Relaxed structures: BiAl0.75Sc0.25O3/LaAlO3 on LaAlO3(001)

Each layer is strained to the substrate's lattice, and an alloy is one ordered cell. In a superlattice, the layers' middles were held while the interfaces relaxed.

Bulk BiAl0.75Sc0.25O3, strained in its (001) plane, started from a⁻a⁻c⁺ tilts (BiAl0.75Sc0.25O3), relaxed in r2SCAN:
{"group": "P-1", "cell": {"a": 5.363, "b": 5.363, "c": 7.799, "alpha": 90.0, "beta": 90.09, "gamma": 90.0}, "sites": [["Al", "1a", 0, 0, 0], ["Al", "1b", 0, 0, 0.5], ["Al", "1e", 0.5, 0.5, 0], ["Bi", "2i", 0.0288, 0.4891, 0.2407], ["Bi", "2i", 0.4588, 0.9979, 0.7514], ["O", "2i", 0.0177, 0.0753, 0.755], ["O", "2i", 0.1909, 0.7163, 0.5423], ["O", "2i", 0.2152, 0.7153, 0.9627], ["O", "2i", 0.28, 0.2165, 0.038], ["O", "2i", 0.289, 0.1841, 0.4672], ["O", "2i", 0.4904, 0.5726, 0.236], ["Sc", "1h", 0.5, 0.5, 0.5]]}

Bulk BiAl0.75Sc0.25O3, strained in its (001) plane, started from a⁻a⁻c⁻ tilts (BiAl0.75Sc0.25O3), relaxed in r2SCAN:
{"group": "P-1", "cell": {"a": 5.363, "b": 5.363, "c": 7.799, "alpha": 90.0, "beta": 90.09, "gamma": 90.0}, "sites": [["Al", "1a", 0, 0, 0], ["Al", "1b", 0, 0, 0.5], ["Al", "1e", 0.5, 0.5, 0], ["Bi", "2i", 0.0288, 0.4891, 0.2407], ["Bi", "2i", 0.4588, 0.9979, 0.7515], ["O", "2i", 0.0177, 0.0753, 0.755], ["O", "2i", 0.1909, 0.7162, 0.5423], ["O", "2i", 0.2152, 0.7153, 0.9627], ["O", "2i", 0.28, 0.2165, 0.038], ["O", "2i", 0.289, 0.1841, 0.4672], ["O", "2i", 0.4904, 0.5726, 0.236], ["Sc", "1h", 0.5, 0.5, 0.5]]}

A superlattice of the two layers (21 Al, 11 Bi, 13 La, 72 O and 3 Sc atoms), relaxed in r2SCAN:
120
Lattice="5.363 0 0 0 5.363 0 0.0017 0.0346 46.0664" pbc="T T T"
Al 2.653 2.663 -0.003
Al 0.017 5.329 0.01
O 3.892 1.206 0.22
O 4.107 3.922 0.196
Bi 2.716 5.191 1.812
O 0.357 0.086 1.933
O 2.329 2.753 1.862
Bi 0.014 2.408 1.979
O 3.826 1.01 3.568
O 4.389 3.792 3.681
Sc 2.691 2.682 3.903
Al 5.35 5.355 3.899
O 0.957 1.573 4.101
O 1.528 4.353 4.229
Bi 2.624 0.148 5.924
Bi 0.002 2.914 5.85
O 4.965 5.279 5.889
O 3.067 2.645 5.962
O 1.162 1.514 7.502
O 1.527 4.221 7.508
Al 0.001 0.013 7.799
Al 2.682 2.694 7.799
O 3.837 1.167 8.09
O 4.203 3.875 8.096
O 2.293 2.749 9.64
O 0.404 0.11 9.71
Bi 5.352 2.476 9.738
Bi 2.741 5.224 9.676
O 3.842 1.042 11.369
O 4.377 3.832 11.443
Al 0.001 0.019 11.699
Sc 2.682 2.7 11.699
O 0.988 1.569 11.954
O 1.523 4.359 12.028
Bi 2.624 0.177 13.721
Bi 0.012 2.925 13.659
O 4.96 5.29 13.688
O 3.072 2.652 13.757
O 1.155 1.53 15.307
O 1.527 4.235 15.306
Al 5.349 0.022 15.585
Al 2.692 2.703 15.586
O 3.839 1.18 15.878
O 4.208 3.879 15.88
O 2.304 2.754 17.411
O 0.381 0.122 17.491
Bi 5.362 2.475 17.508
Bi 2.704 5.22 17.486
O 3.823 1.005 19.213
O 4.404 3.804 19.303
Al 0.025 0.018 19.468
Sc 2.667 2.687 19.459
O 0.991 1.577 19.71
O 1.573 4.384 19.681
Bi 5.306 2.932 21.425
O 5.117 5.266 21.431
La 2.655 0.093 21.519
O 2.99 2.709 21.505
O 1.379 1.342 23.215
O 1.329 4.04 23.205
Al 5.361 0.058 23.369
Al 2.691 2.717 23.382
O 4.044 1.384 23.538
O 4 4.091 23.537
La 5.363 2.722 25.237
O 0.215 0.033 25.255
La 2.692 0.041 25.271
O 2.481 2.721 25.255
O 4.018 1.369 27
O 4.041 4.047 27.002
Al 0.008 0.037 27.142
Al 2.685 2.719 27.144
O 1.336 1.39 27.285
O 1.36 4.072 27.288
La 2.682 0.038 29.033
O 5.173 0.037 29.029
La 0.007 2.72 29.026
O 2.879 2.716 29.03
O 1.34 1.377 30.78
O 1.344 4.059 30.78
Al 0.002 0.035 30.916
Al 2.683 2.716 30.916
O 4.022 1.373 31.053
O 4.026 4.055 31.053
O 0.191 0.035 32.81
La 2.688 0.034 32.81
O 2.494 2.716 32.81
La 5.36 2.715 32.81
O 4.022 1.373 34.567
O 4.026 4.055 34.567
Al 0.002 0.035 34.704
Al 2.683 2.716 34.704
O 1.34 1.377 34.841
O 1.344 4.059 34.841
La 2.679 0.036 36.598
O 5.175 0.034 36.598
La 0.006 2.717 36.598
O 2.873 2.716 36.598
O 1.329 1.389 38.355
O 1.354 4.071 38.35
Al 0.002 0.035 38.491
Al 2.681 2.718 38.491
O 4.011 1.365 38.632
O 4.034 4.046 38.629
La 2.685 0.039 40.379
O 2.483 2.721 40.385
La 5.357 2.72 40.384
O 0.197 5.392 40.386
O 4.049 1.406 42.123
O 3.989 4.088 42.133
Al 5.356 0.038 42.28
Al 2.683 2.717 42.278
O 1.362 1.353 42.421
O 1.312 4.031 42.433
La 2.674 0.049 44.155
La 0.005 2.73 44.174
O 2.907 2.691 44.182
O 5.131 5.395 44.18
O 1.227 1.466 45.868
O 1.444 4.164 45.853
